Relaxed crystal structures

TbOs2 (P63/mmc), relaxed in r2SCAN:
{"group": "P6_3/mmc", "cell": {"a": 5.268, "c": 8.936}, "sites": [["Tb", "4f", "1/3", "2/3", 0.0654], ["Os", "2a", 0, 0, 0], ["Os", "6h", 0.8292, 0.6584, 0.25]]}

ZrOs2 (P63/mmc), relaxed in r2SCAN:
{"group": "P6_3/mmc", "cell": {"a": 5.197, "c": 8.585}, "sites": [["Zr", "4f", "1/3", "2/3", 0.0672], ["Os", "2a", 0, 0, 0], ["Os", "6h", 0.8277, 0.6554, 0.25]]}

PrOs2 (P63/mmc), relaxed in r2SCAN:
{"group": "P6_3/mmc", "cell": {"a": 5.345, "c": 9.202}, "sites": [["Pr", "4f", "1/3", "2/3", 0.0647], ["Os", "2a", 0, 0, 0], ["Os", "6h", 0.8308, 0.6616, 0.25]]}
